Relaxed structures from a DFT study of the coincidence interface of RuAl(110) with O-terminated α-quartz SiO2(0001)

They can include metastable forms and reference structures, such as a clean host or a free molecule. Learned potentials proposed many of the starting structures, and made any amorphous part.

A periodic cell (Al66O72Ru66Si30), relaxed in r2SCAN with the first 38 atoms held:
234
Lattice="0 8.4365 0 -14.9137 0 0 -0.3775 -0.368 24.6038" pbc="T T T"
Al -4.689 1.64 0.502
Al -13.912 1.722 0.52
Al -1.873 5.886 0.463
Ru -6.066 3.832 0.637
Ru -9.561 3.852 0.622
Ru -9.001 8.011 0.68
Ru -3.209 8.042 0.732
Ru -12.373 8.08 0.706
Al -10.609 1.458 0.767
Al -7.821 2.024 0.84
Ru -0.317 3.858 0.834
Al -7.751 5.696 0.763
Al -13.645 5.825 0.805
Al -10.768 6.13 0.751
Ru -6.354 8.152 0.797
Al -1.751 1.697 0.934
Ru -3.259 3.818 0.921
Al -4.853 6.115 0.885
Ru -0.338 7.955 0.926
Ru -12.238 3.708 1.01
Si -12.149 1.539 22.803
Si -7.109 1.477 22.765
Si -4.589 5.694 22.776
Si -9.641 5.776 22.78
Si -2.191 1.655 22.927
Si -14.53 5.958 22.867
O -5.841 2.028 23.618
O -3.254 6.054 23.634
O -10.845 1.828 23.725
O -13.243 0.809 23.759
O -10.687 5 23.762
O -13.221 6.102 23.803
O -8.434 6.205 23.795
O -8.007 0.706 23.91
O -0.905 1.721 23.938
O -5.65 5.105 23.854
O -3.344 1.264 24.042
O -0.665 5.483 24.064
Ru -6.238 1.727 2.729
Ru -12.239 1.818 2.683
Ru -3.237 5.925 2.737
Ru -9.255 1.738 2.809
Ru -0.24 1.717 2.823
Ru -3.326 1.769 2.813
Al -7.757 3.851 2.791
Ru -12.211 5.942 2.803
Ru -9.239 5.968 2.763
Ru -6.296 5.977 2.804
Ru -0.333 6.018 2.771
Al -10.733 8.062 2.786
Al -4.752 8.067 2.827
Al -1.739 3.834 2.918
Al -13.806 3.903 2.946
Al -10.634 3.884 2.937
Al -4.835 3.877 2.877
Al -13.645 8.076 2.892
Al -7.776 8.079 2.886
Al -1.847 8.115 2.905
Al -13.677 1.744 4.949
Al -7.725 1.735 4.92
Al -1.773 1.744 4.928
Al -10.754 1.759 4.935
Al -4.806 1.758 4.931
Ru -6.281 3.872 4.931
Al -13.723 5.974 4.928
Al -10.71 5.959 4.929
Al -7.783 5.985 4.929
Al -4.736 5.965 4.89
Al -1.79 5.974 4.933
Ru -9.263 8.09 4.949
Ru -6.252 8.069 4.944
Ru -3.288 8.087 4.94
Ru -0.277 8.079 4.95
Ru -9.21 3.841 4.969
Ru -3.276 3.85 4.952
Ru -12.224 3.862 4.962
Ru -0.294 3.856 5
Ru -12.193 8.071 4.951
Ru -3.277 1.764 7.026
Al -4.771 3.872 7.033
Ru -12.221 5.97 7.047
Ru -6.239 5.988 7.012
Ru -3.262 5.981 7.036
Al -4.747 8.091 7.042
Al -1.766 8.092 7.029
Ru -12.222 1.746 7.093
Ru -9.239 1.775 7.089
Ru -6.252 1.753 7.069
Ru -0.267 1.76 7.061
Al -13.681 3.864 7.092
Al -10.768 3.857 7.056
Al -7.711 3.866 7.06
Al -1.793 3.866 7.084
Ru -9.248 5.954 7.072
Ru -0.297 5.97 7.052
Al -13.706 8.076 7.067
Al -10.702 8.086 7.103
Al -7.78 8.089 7.054
Al -1.789 1.787 9.099
Al -13.736 5.977 9.126
Al -10.767 5.998 9.136
Al -7.703 5.989 9.05
Al -4.736 6.007 9.096
Ru -6.25 8.125 9.137
Ru -3.227 8.102 9.123
Al -10.775 1.735 9.203
Al -7.732 1.768 9.176
Al -4.726 1.79 9.18
Ru -9.25 3.871 9.198
Ru -6.257 3.875 9.221
Ru -3.311 3.894 9.16
Ru -0.262 3.863 9.166
Al -1.774 5.985 9.212
Ru -12.22 8.071 9.195
Ru -0.307 8.09 9.168
Al -13.692 1.759 9.253
Ru -12.161 3.874 9.296
Ru -9.173 8.083 9.355
Al -1.802 4.014 11.112
Al -4.675 8.243 11.071
Ru -6.249 6.047 11.198
Ru -9.237 6.067 11.178
Al -13.75 8.096 11.179
Ru -9.274 1.713 11.292
Al -13.815 3.793 11.28
Al -4.725 3.888 11.324
Ru -7.859 4.002 11.253
Ru -12.312 5.902 11.343
Al -1.777 8.004 11.284
Al -10.929 8.084 11.325
Ru -6.232 1.83 11.383
Ru -3.127 1.819 11.405
Ru -0.441 1.754 11.387
Ru -3.398 6.051 11.418
Ru -10.496 3.886 11.47
Ru -0.212 5.965 11.463
Ru -12.254 1.748 11.551
Ru -7.465 8.149 11.566
Ru -9.213 7.876 13.098
Al -7.752 2.526 13.209
Ru -10.69 5.768 13.17
Al -4.918 6.731 13.242
Ru -12.195 3.669 13.26
Al -4.666 1.606 13.369
Al -1.369 2.695 13.442
Al -1.959 5.737 13.379
Al -7.616 5.847 13.403
Al -13.998 1.237 13.457
Al -10.492 1.821 13.578
Al -13.491 6.337 13.694
O -4.76 -0.03 14.266
O -2.221 4.048 14.336
O -7.49 4.266 14.329
O -14.41 8.11 14.417
O -8.998 2.417 14.604
O -13.502 4.713 14.595
O -6.295 6.59 14.585
O -10.402 0.36 14.654
O -14.846 2.461 14.695
O -4.459 2.662 14.748
O -12.005 6.731 14.684
O -1.733 6.716 14.791
Si -3.415 3.639 15.436
Si -8.386 3.62 15.525
Si -0.741 7.748 15.471
Si -5.754 7.868 15.467
Si -14.005 3.564 15.617
Si -11.208 7.778 15.61
O -6.815 0.517 16.013
O -1.601 0.586 16.014
O -4.137 4.959 16.023
O -9.487 4.584 16.183
O -12.835 2.785 16.449
O -12.261 0.218 16.471
O -10.169 7.06 16.64
O -2.642 2.918 16.657
O -7.427 3.006 16.668
O -14.92 4.379 16.668
O -4.926 7.329 16.743
O -14.932 7.071 16.753
Si -2.024 1.558 17.244
Si -7.022 1.559 17.266
Si -9.584 5.732 17.337
Si -4.42 5.898 17.312
Si -12.247 1.562 17.356
Si -14.582 5.713 17.528
O -10.734 1.852 17.866
O -13.019 5.775 17.92
O -8.098 5.956 17.936
O -5.641 1.717 18.076
O -0.702 1.929 18.081
O -3.045 6.115 18.123
O -8.222 1.063 18.224
O -3.114 0.916 18.253
O -5.565 5.287 18.285
O -10.551 5.236 18.534
O -13.161 1.29 18.657
O -0.539 5.599 18.871
Si -9.627 1.388 18.971
Si -6.988 5.504 19.039
Si -4.472 1.219 19.078
Si -12.019 5.501 19.158
Si -14.638 1.47 19.27
Si -2.077 5.659 19.328
O -10.054 0.026 19.734
O -4.905 -0.156 19.789
O -7.405 4.131 19.787
O -2.501 4.197 19.834
O -15.188 0.089 19.896
O -9.477 2.585 20.045
O -12.521 4.195 19.963
O -4.252 2.331 20.237
O -6.895 6.664 20.159
O -11.999 6.765 20.165
O -14.588 2.598 20.423
O -2.134 6.728 20.539
Si -3.451 3.532 20.948
Si -8.485 3.564 20.867
Si -5.932 7.721 20.903
Si -11.018 7.839 20.879
Si -13.55 3.647 21.082
Si -1.144 7.876 21.088
O -6.796 0.484 21.531
O -11.881 0.602 21.515
O -9.26 4.805 21.538
O -4.439 4.642 21.551
O -14.418 4.849 21.715
O -2.081 0.539 21.79
O -7.814 2.751 22.077
O -10.204 7.121 22.071
O -5.116 7.062 22.112
O -2.531 3.036 22.191
O -15.04 7.322 22.206
O -12.731 2.947 22.27

A periodic cell (Al66O72Ru66Si30), relaxed in r2SCAN with the first 38 atoms held:
234
Lattice="0 8.4365 0 -14.9137 0 0 -0.3775 -0.368 24.6038" pbc="T T T"
Al -4.689 1.64 0.502
Al -13.912 1.722 0.52
Al -1.873 5.886 0.463
Ru -6.066 3.832 0.637
Ru -9.561 3.852 0.622
Ru -9.001 8.011 0.68
Ru -3.209 8.042 0.732
Ru -12.373 8.08 0.706
Al -10.609 1.458 0.767
Al -7.821 2.024 0.84
Ru -0.317 3.858 0.834
Al -7.751 5.696 0.763
Al -13.645 5.825 0.805
Al -10.768 6.13 0.751
Ru -6.354 8.152 0.797
Al -1.751 1.697 0.934
Ru -3.259 3.818 0.921
Al -4.853 6.115 0.885
Ru -0.338 7.955 0.926
Ru -12.238 3.708 1.01
Si -12.149 1.539 22.803
Si -7.109 1.477 22.765
Si -4.589 5.694 22.776
Si -9.641 5.776 22.78
Si -2.191 1.655 22.927
Si -14.53 5.958 22.867
O -5.841 2.028 23.618
O -3.254 6.054 23.634
O -10.845 1.828 23.725
O -13.243 0.809 23.759
O -10.687 5 23.762
O -13.221 6.102 23.803
O -8.434 6.205 23.795
O -8.007 0.706 23.91
O -0.905 1.721 23.938
O -5.65 5.105 23.854
O -3.344 1.264 24.042
O -0.665 5.483 24.064
Ru -6.237 1.724 2.73
Ru -12.235 1.817 2.682
Ru -3.236 5.921 2.739
Ru -9.251 1.735 2.809
Ru -0.237 1.714 2.819
Ru -3.324 1.767 2.811
Al -7.754 3.849 2.794
Ru -12.206 5.937 2.806
Ru -9.236 5.964 2.769
Ru -6.295 5.973 2.808
Ru -0.33 6.013 2.774
Al -10.726 8.057 2.786
Al -4.752 8.063 2.829
Al -1.737 3.832 2.921
Al -13.801 3.901 2.947
Al -10.626 3.88 2.94
Al -4.837 3.874 2.882
Al -13.641 8.071 2.89
Al -7.774 8.074 2.89
Al -1.846 8.11 2.902
Al -13.674 1.738 4.938
Al -7.722 1.727 4.919
Al -1.763 1.74 4.916
Al -10.745 1.752 4.926
Al -4.803 1.753 4.926
Ru -6.282 3.867 4.944
Al -13.712 5.968 4.938
Al -10.7 5.952 4.945
Al -7.776 5.98 4.945
Al -4.743 5.958 4.904
Al -1.784 5.967 4.939
Ru -12.185 8.063 4.947
Ru -3.286 8.079 4.937
Ru -0.272 8.071 4.944
Ru -9.201 3.838 4.98
Ru -3.277 3.845 4.955
Ru -12.211 3.857 4.966
Ru -0.285 3.852 4.999
Ru -9.257 8.079 4.957
Ru -6.25 8.062 4.95
Ru -3.258 1.757 7.007
Ru -3.261 5.971 7.039
Al -4.743 8.079 7.039
Al -1.759 8.082 7.019
Ru -12.214 1.741 7.069
Ru -6.248 1.742 7.06
Ru -9.239 1.765 7.078
Ru -0.258 1.753 7.05
Al -13.661 3.858 7.093
Al -10.736 3.852 7.079
Al -7.71 3.857 7.098
Al -4.78 3.865 7.052
Al -1.786 3.863 7.072
Ru -9.234 5.94 7.109
Ru -12.204 5.955 7.067
Ru -6.247 5.979 7.052
Ru -0.28 5.964 7.06
Al -13.697 8.066 7.054
Al -10.693 8.068 7.099
Al -7.774 8.077 7.066
Al -7.738 1.75 9.123
Al -4.685 1.779 9.103
Al -1.774 1.775 9.101
Ru -0.255 3.861 9.14
Al -7.73 5.976 9.134
Al -4.738 5.984 9.116
Ru -3.216 8.092 9.111
Al -10.77 1.715 9.169
Al -13.68 1.753 9.228
Ru -3.297 3.89 9.151
Al -13.708 5.959 9.172
Al -10.738 5.982 9.192
Al -1.767 5.98 9.208
Ru -12.225 8.068 9.166
Ru -6.251 8.115 9.167
Ru -0.3 8.08 9.152
Ru -12.115 3.841 9.283
Ru -9.195 3.834 9.298
Ru -6.279 3.857 9.289
Ru -9.177 8.097 9.34
Al -1.79 3.99 11.097
Al -4.648 8.227 11.062
Ru -6.191 1.831 11.239
Al -13.797 3.842 11.212
Ru -6.238 5.993 11.236
Al -13.748 8.073 11.169
Ru -9.219 1.662 11.313
Al -4.681 3.901 11.338
Ru -12.283 5.942 11.332
Ru -9.217 6.054 11.284
Al -1.763 8.037 11.275
Al -10.924 8.071 11.264
Ru -3.153 1.826 11.389
Ru -0.384 1.759 11.362
Ru -3.373 6.059 11.41
Ru -12.258 1.741 11.506
Ru -10.425 3.875 11.533
Ru -7.825 3.884 11.47
Ru -0.264 5.963 11.463
Ru -7.378 8.106 11.566
Ru -12.214 3.638 13.148
Ru -9.285 7.964 13.106
Ru -7.712 1.64 13.226
Al -4.667 1.63 13.347
Al -10.831 5.929 13.305
Al -4.848 6.752 13.25
Al -1.428 2.653 13.402
Al -1.928 5.725 13.383
Al -14.031 1.221 13.464
Al -7.603 6.018 13.451
Al -13.562 6.221 13.587
Al -10.521 1.899 13.68
O -4.667 0.021 14.269
O -2.233 4.04 14.311
O -14.407 8.102 14.418
O -7.73 4.614 14.456
O -13.508 4.639 14.554
O -6.208 6.663 14.563
O -10.515 0.369 14.662
O -14.902 2.429 14.677
O -9.103 2.437 14.676
O -4.516 2.725 14.701
O -11.95 6.63 14.653
O -1.737 6.708 14.798
Si -3.438 3.655 15.409
Si -8.45 3.671 15.495
Si -0.732 7.732 15.475
Si -5.682 7.929 15.459
Si -14.03 3.511 15.591
Si -11.235 7.735 15.628
O -6.771 0.574 15.958
O -1.595 0.562 16.034
O -4.123 4.987 16.015
O -9.61 4.467 16.312
O -12.872 2.697 16.404
O -12.304 0.121 16.514
O -2.675 2.893 16.612
O -7.395 3.053 16.576
O -10.162 7.018 16.615
O -14.906 4.355 16.652
O -14.92 7.042 16.748
O -4.895 7.368 16.749
Si -7.027 1.622 17.211
Si -2.046 1.554 17.235
Si -12.284 1.505 17.349
Si -4.412 5.921 17.307
Si -9.605 5.694 17.365
Si -14.576 5.684 17.522
O -10.777 1.813 17.858
O -13.015 5.747 17.926
O -8.103 5.939 17.919
O -8.243 1.105 18.147
O -5.664 1.746 18.065
O -0.741 1.951 18.091
O -3.038 6.122 18.125
O -3.142 0.926 18.244
O -5.562 5.312 18.275
O -10.545 5.298 18.618
O -13.202 1.277 18.652
Si -9.633 1.391 18.939
O -0.539 5.571 18.862
Si -6.992 5.506 19.025
Si -4.502 1.231 19.065
Si -12.034 5.521 19.19
Si -14.672 1.476 19.269
Si -2.074 5.648 19.325
O -10.038 0.028 19.724
O -4.93 -0.147 19.773
O -7.398 4.132 19.782
O -2.515 4.187 19.823
O -0.307 0.094 19.892
O -9.474 2.59 20.013
O -12.525 4.21 19.993
O -4.272 2.33 20.237
O -6.908 6.664 20.151
O -12.04 6.801 20.177
O -14.597 2.598 20.426
O -2.127 6.707 20.546
Si -3.459 3.526 20.943
Si -8.485 3.562 20.853
Si -5.941 7.717 20.895
Si -11.012 7.849 20.87
Si -13.562 3.644 21.093
Si -1.153 7.868 21.093
O -6.8 0.474 21.539
O -11.861 0.621 21.51
O -9.257 4.795 21.545
O -4.439 4.636 21.558
O -14.436 4.842 21.723
O -2.092 0.523 21.804
O -7.819 2.741 22.063
O -10.205 7.115 22.059
O -5.112 7.056 22.097
O -2.53 3.029 22.181
O -15.034 7.323 22.203
O -12.747 2.945 22.284

A periodic cell (Al66O72Ru66Si30), relaxed in r2SCAN with the first 38 atoms held:
234
Lattice="0 8.4365 0 -14.9137 0 0 -0.3775 -0.368 24.6038" pbc="T T T"
Al -4.689 1.64 0.502
Al -13.912 1.722 0.52
Al -1.873 5.886 0.463
Ru -6.066 3.832 0.637
Ru -9.561 3.852 0.622
Ru -9.001 8.011 0.68
Ru -3.209 8.042 0.732
Ru -12.373 8.08 0.706
Al -10.609 1.458 0.767
Al -7.821 2.024 0.84
Ru -0.317 3.858 0.834
Al -7.751 5.696 0.763
Al -13.645 5.825 0.805
Al -10.768 6.13 0.751
Ru -6.354 8.152 0.797
Al -1.751 1.697 0.934
Ru -3.259 3.818 0.921
Al -4.853 6.115 0.885
Ru -0.338 7.955 0.926
Ru -12.238 3.708 1.01
Si -12.149 1.539 22.803
Si -7.109 1.477 22.765
Si -4.589 5.694 22.776
Si -9.641 5.776 22.78
Si -2.191 1.655 22.927
Si -14.53 5.958 22.867
O -5.841 2.028 23.618
O -3.254 6.054 23.634
O -10.845 1.828 23.725
O -13.243 0.809 23.759
O -10.687 5 23.762
O -13.221 6.102 23.803
O -8.434 6.205 23.795
O -8.007 0.706 23.91
O -0.905 1.721 23.938
O -5.65 5.105 23.854
O -3.344 1.264 24.042
O -0.665 5.483 24.064
Ru -6.237 1.727 2.729
Ru -12.234 1.817 2.685
Ru -3.233 5.924 2.735
Ru -9.252 1.737 2.811
Ru -0.233 1.716 2.818
Ru -3.323 1.769 2.809
Al -7.755 3.851 2.793
Ru -12.204 5.941 2.806
Ru -9.236 5.968 2.767
Ru -6.294 5.977 2.805
Ru -0.328 6.017 2.772
Al -10.727 8.061 2.792
Al -4.75 8.066 2.827
Al -1.733 3.835 2.919
Al -10.627 3.883 2.941
Al -4.837 3.877 2.878
Al -13.638 8.074 2.893
Al -7.773 8.078 2.89
Al -1.842 8.113 2.904
Al -13.796 3.904 2.95
Al -13.664 1.746 4.945
Al -7.721 1.734 4.92
Al -1.759 1.744 4.912
Al -10.745 1.756 4.938
Al -4.802 1.758 4.921
Ru -3.274 3.849 4.947
Ru -6.28 3.873 4.938
Al -13.706 5.973 4.937
Al -10.702 5.962 4.944
Al -7.776 5.985 4.936
Al -4.734 5.963 4.893
Al -1.782 5.972 4.933
Ru -6.247 8.067 4.948
Ru -3.281 8.085 4.937
Ru -0.265 8.077 4.948
Ru -9.201 3.845 4.981
Ru -12.204 3.864 4.974
Ru -0.281 3.856 4.998
Ru -12.184 8.071 4.954
Ru -9.253 8.089 4.962
Ru -3.256 1.761 7
Ru -0.257 1.759 7.046
Al -4.772 3.871 7.043
Ru -6.234 5.985 7.027
Ru -3.257 5.979 7.033
Ru -0.28 5.969 7.05
Al -4.737 8.086 7.037
Al -1.75 8.087 7.023
Ru -12.208 1.742 7.096
Ru -6.241 1.749 7.055
Ru -9.232 1.781 7.088
Al -13.655 3.864 7.089
Al -10.737 3.861 7.091
Al -7.702 3.864 7.088
Al -1.792 3.869 7.061
Ru -9.229 5.946 7.096
Ru -12.202 5.976 7.073
Al -13.689 8.075 7.073
Al -10.685 8.081 7.117
Al -7.774 8.086 7.069
Al -7.725 1.753 9.121
Al -4.678 1.783 9.101
Al -1.779 1.779 9.088
Ru -3.294 3.9 9.147
Ru -0.271 3.87 9.122
Al -13.721 5.971 9.149
Al -7.688 5.983 9.086
Al -4.736 5.994 9.111
Ru -3.208 8.093 9.11
Al -10.763 1.737 9.189
Al -13.692 1.764 9.235
Al -10.722 5.995 9.161
Al -1.759 5.991 9.203
Ru -12.206 8.079 9.23
Ru -6.238 8.129 9.152
Ru -0.285 8.088 9.164
Ru -9.19 3.846 9.315
Ru -12.126 3.86 9.302
Ru -6.267 3.86 9.271
Ru -9.167 8.086 9.375
Al -1.788 4.008 11.096
Al -4.65 8.221 11.054
Ru -6.183 1.84 11.231
Al -13.845 3.802 11.159
Ru -6.238 5.997 11.229
Ru -9.165 6.064 11.246
Al -13.751 8.111 11.186
Ru -9.196 1.662 11.301
Al -4.678 3.912 11.331
Al -1.757 8.023 11.275
Ru -3.163 1.827 11.381
Ru -0.44 1.765 11.36
Ru -12.251 5.868 11.357
Ru -3.355 6.059 11.406
Al -10.913 8.098 11.351
Ru -10.419 3.879 11.494
Ru -7.793 3.869 11.456
Ru -0.206 5.969 11.488
Ru -7.368 8.132 11.582
Ru -12.268 1.827 11.732
Ru -9.214 7.904 13.141
Al -12.235 3.843 13.226
Ru -10.699 5.87 13.189
Al -4.845 6.743 13.236
Al -4.694 1.622 13.342
Ru -7.693 1.674 13.258
Al -14.076 1.192 13.444
Al -1.452 2.65 13.402
Al -1.934 5.726 13.388
Al -7.578 5.946 13.451
Al -10.477 1.743 13.57
Al -13.557 6.378 13.628
O -4.677 0.01 14.26
O -2.24 4.035 14.315
O -14.461 8.093 14.43
O -13.376 4.471 14.468
O -7.725 4.573 14.494
O -9.195 2.448 14.635
O -6.188 6.623 14.557
O -10.501 0.317 14.676
O -14.908 2.401 14.682
O -4.513 2.709 14.704
O -12.109 6.68 14.712
O -1.764 6.686 14.826
Si -3.448 3.651 15.412
Si -5.686 7.902 15.448
Si -8.507 3.636 15.493
Si -0.78 7.73 15.498
Si -14.019 3.469 15.58
Si -11.269 7.71 15.634
O -6.791 0.533 15.949
O -1.64 0.565 16.038
O -4.137 4.979 16.016
O -9.645 4.427 16.338
O -12.856 2.671 16.39
O -12.296 0.12 16.553
O -2.677 2.909 16.623
O -7.457 2.988 16.561
O -14.868 4.413 16.561
O -10.199 6.972 16.607
O -4.894 7.364 16.744
O -14.947 7.072 16.776
Si -7.047 1.578 17.205
Si -2.058 1.566 17.245
Si -4.422 5.915 17.306
Si -12.268 1.501 17.372
Si -9.628 5.668 17.37
Si -14.574 5.699 17.511
O -10.766 1.822 17.875
O -13.021 5.759 17.93
O -8.123 5.924 17.918
O -5.674 1.729 18.044
O -0.73 1.957 18.072
O -3.049 6.117 18.125
O -8.241 1.057 18.167
O -3.143 0.943 18.266
O -5.577 5.311 18.269
O -10.557 5.287 18.638
O -13.197 1.305 18.672
O -0.552 5.515 18.831
Si -9.628 1.373 18.953
Si -7.006 5.503 19.021
Si -4.52 1.232 19.065
Si -12.046 5.517 19.199
Si -14.678 1.481 19.27
Si -2.081 5.63 19.317
O -10.054 0.011 19.725
O -4.941 -0.15 19.769
O -7.403 4.128 19.781
O -2.532 4.173 19.816
O -0.316 0.093 19.879
O -9.463 2.57 20.028
O -12.552 4.201 19.984
O -6.918 6.661 20.148
O -4.306 2.333 20.238
O -12.057 6.791 20.195
O -14.622 2.594 20.437
O -2.109 6.693 20.534
Si -3.476 3.519 20.941
Si -8.484 3.559 20.858
Si -5.95 7.713 20.893
Si -11.024 7.841 20.876
Si -13.577 3.638 21.095
Si -1.151 7.865 21.088
O -6.806 0.473 21.538
O -11.866 0.619 21.511
O -9.259 4.794 21.544
O -4.444 4.637 21.558
O -14.444 4.839 21.725
O -2.089 0.517 21.805
O -7.812 2.747 22.07
O -10.209 7.114 22.063
O -5.116 7.053 22.093
O -2.54 3.021 22.173
O -15.027 7.323 22.195
O -12.751 2.943 22.28

A periodic cell (Al66O72Ru66Si30), relaxed in r2SCAN with the first 38 atoms held:
234
Lattice="0 8.4365 0 -14.9137 0 0 -0.3775 -0.368 24.6038" pbc="T T T"
Al -4.689 1.64 0.502
Al -13.912 1.722 0.52
Al -1.873 5.886 0.463
Ru -6.066 3.832 0.637
Ru -9.561 3.852 0.622
Ru -9.001 8.011 0.68
Ru -3.209 8.042 0.732
Ru -12.373 8.08 0.706
Al -10.609 1.458 0.767
Al -7.821 2.024 0.84
Ru -0.317 3.858 0.834
Al -7.751 5.696 0.763
Al -13.645 5.825 0.805
Al -10.768 6.13 0.751
Ru -6.354 8.152 0.797
Al -1.751 1.697 0.934
Ru -3.259 3.818 0.921
Al -4.853 6.115 0.885
Ru -0.338 7.955 0.926
Ru -12.238 3.708 1.01
Si -12.149 1.539 22.803
Si -7.109 1.477 22.765
Si -4.589 5.694 22.776
Si -9.641 5.776 22.78
Si -2.191 1.655 22.927
Si -14.53 5.958 22.867
O -5.841 2.028 23.618
O -3.254 6.054 23.634
O -10.845 1.828 23.725
O -13.243 0.809 23.759
O -10.687 5 23.762
O -13.221 6.102 23.803
O -8.434 6.205 23.795
O -8.007 0.706 23.91
O -0.905 1.721 23.938
O -5.65 5.105 23.854
O -3.344 1.264 24.042
O -0.665 5.483 24.064
Ru -6.245 1.728 2.728
Ru -12.246 1.82 2.683
Ru -3.241 5.928 2.733
Ru -9.264 1.742 2.807
Ru -0.243 1.718 2.823
Ru -3.333 1.772 2.806
Al -7.767 3.854 2.783
Ru -12.219 5.95 2.805
Ru -9.246 5.973 2.763
Ru -6.306 5.984 2.799
Ru -0.338 6.024 2.768
Al -10.744 8.065 2.792
Al -4.754 8.069 2.825
Al -1.74 3.838 2.913
Al -13.809 3.909 2.943
Al -10.639 3.891 2.93
Al -4.853 3.881 2.863
Al -13.651 8.079 2.899
Al -7.788 8.085 2.882
Al -1.853 8.12 2.907
Al -7.747 1.744 4.913
Al -10.762 1.765 4.937
Al -4.814 1.761 4.927
Al -1.783 1.758 4.927
Ru -6.3 3.877 4.92
Ru -3.307 3.859 4.915
Al -13.73 5.985 4.94
Al -10.731 5.975 4.932
Al -7.795 5.995 4.928
Al -4.758 5.977 4.879
Al -1.796 5.977 4.928
Ru -9.275 8.099 4.948
Ru -6.269 8.08 4.932
Ru -3.293 8.093 4.943
Al -13.696 1.754 4.963
Ru -12.225 3.87 4.954
Ru -9.225 3.855 4.963
Ru -0.299 3.867 4.984
Ru -12.21 8.086 4.963
Ru -0.292 8.088 4.965
Ru -6.281 1.769 7.05
Ru -3.292 1.763 7.021
Al -13.656 3.878 7.045
Al -4.788 3.88 7.002
Al -1.873 3.879 6.99
Ru -6.258 5.993 7.007
Ru -3.291 6.007 7.014
Al -7.802 8.098 7.046
Al -4.782 8.106 7.022
Al -1.762 8.104 7.049
Ru -12.232 1.759 7.101
Ru -9.253 1.793 7.093
Ru -0.297 1.789 7.086
Al -10.774 3.872 7.051
Al -7.742 3.884 7.056
Ru -12.235 5.989 7.075
Ru -9.271 5.969 7.065
Ru -0.317 5.969 7.071
Al -13.724 8.094 7.093
Al -10.719 8.104 7.107
Ru -0.318 3.869 9.017
Al -7.732 5.997 9.042
Al -4.773 1.802 9.136
Ru -3.322 3.911 9.111
Al -10.776 6.017 9.141
Al -4.757 6.015 9.101
Ru -6.28 8.133 9.113
Ru -3.271 8.116 9.101
Al -13.687 1.752 9.233
Al -10.788 1.757 9.207
Al -7.757 1.78 9.172
Al -1.828 1.769 9.166
Ru -9.306 3.877 9.225
Ru -6.273 3.883 9.189
Al -13.746 6.021 9.151
Al -1.818 6.031 9.194
Ru -12.221 8.097 9.239
Ru -0.325 8.111 9.241
Ru -12.215 3.885 9.352
Ru -9.196 8.094 9.354
Al -1.832 3.982 11.041
Al -4.723 8.201 11.051
Ru -14.052 3.896 11.183
Ru -7.843 4.011 11.238
Ru -9.235 6.098 11.19
Ru -6.27 6.058 11.194
Al -13.717 8.117 11.239
Ru -9.309 1.728 11.292
Ru -3.302 1.845 11.344
Al -4.775 3.941 11.297
Al -1.899 8.114 11.276
Ru -6.264 1.84 11.376
Ru -0.331 1.774 11.436
Ru -12.301 5.912 11.376
Ru -3.356 6.045 11.421
Al -10.91 8.13 11.369
Ru -10.461 3.921 11.509
Ru -0.239 6.017 11.523
Ru -7.476 8.184 11.551
Ru -12.285 1.828 11.708
Al -12.431 3.866 13.112
Ru -9.153 7.837 13.124
Al -1.882 2.443 13.188
Al -7.814 2.566 13.202
Ru -10.641 5.807 13.213
Al -4.912 6.68 13.228
Al -4.697 1.576 13.386
Al -1.985 5.624 13.421
Al -7.595 5.786 13.418
Al -10.494 1.686 13.524
Al -14.107 1.219 13.575
Al -13.468 6.411 13.703
O -4.789 -0.078 14.242
O -2.261 3.891 14.287
O -7.501 4.194 14.356
O -14.443 7.978 14.421
O -13.357 4.534 14.51
O -9.119 2.441 14.586
O -6.273 6.51 14.597
O -10.382 0.302 14.676
O -4.496 2.574 14.822
O -12.016 6.699 14.771
O -1.726 6.558 14.864
O -14.521 2.237 14.972
Si -8.437 3.575 15.543
Si -3.416 3.555 15.459
Si -0.769 7.652 15.501
Si -5.746 7.806 15.464
Si -13.829 3.486 15.693
Si -11.206 7.768 15.664
O -6.814 0.441 16.03
O -1.646 0.503 15.985
O -4.109 4.896 16.036
O -9.491 4.588 16.203
O -12.241 0.273 16.478
O -12.565 2.918 16.574
O -14.77 4.394 16.636
O -7.495 2.913 16.671
O -2.598 2.872 16.67
O -10.173 7.06 16.706
O -4.881 7.287 16.723
O -14.933 7.067 16.81
Si -1.976 1.502 17.229
Si -6.983 1.502 17.273
Si -4.382 5.859 17.308
Si -12.129 1.589 17.407
Si -9.566 5.724 17.369
Si -14.523 5.706 17.549
O -10.596 1.767 17.888
O -8.066 5.94 17.935
O -5.564 1.712 18.009
O -0.614 1.851 18.015
O -12.968 5.827 17.952
O -3.004 6.088 18.112
O -3.047 0.897 18.288
O -8.1 0.993 18.322
O -5.533 5.273 18.292
O -10.511 5.221 18.579
O -13.071 1.325 18.694
O -0.501 5.528 18.871
Si -9.523 1.334 19.025
Si -6.957 5.499 19.044
Si -4.432 1.218 19.062
Si -11.982 5.505 19.188
Si -14.576 1.463 19.252
Si -2.038 5.644 19.323
O -4.9 -0.142 19.781
O -9.981 -0.012 19.793
O -7.379 4.132 19.8
O -15.12 0.092 19.906
O -2.485 4.197 19.852
O -12.507 4.201 19.976
O -9.427 2.559 20.071
O -4.246 2.34 20.22
O -6.873 6.665 20.156
O -11.968 6.763 20.199
O -14.588 2.617 20.384
O -2.088 6.743 20.507
Si -3.451 3.534 20.949
Si -8.461 3.572 20.88
Si -5.92 7.731 20.9
Si -10.996 7.841 20.909
Si -13.554 3.649 21.076
Si -1.112 7.89 21.079
O -6.795 0.489 21.527
O -11.867 0.613 21.511
O -4.443 4.645 21.548
O -9.257 4.815 21.53
O -14.422 4.85 21.713
O -2.059 0.552 21.775
O -7.798 2.772 22.101
O -10.207 7.135 22.118
O -5.105 7.068 22.109
O -2.544 3.037 22.201
O -15.033 7.327 22.215
O -12.749 2.939 22.268
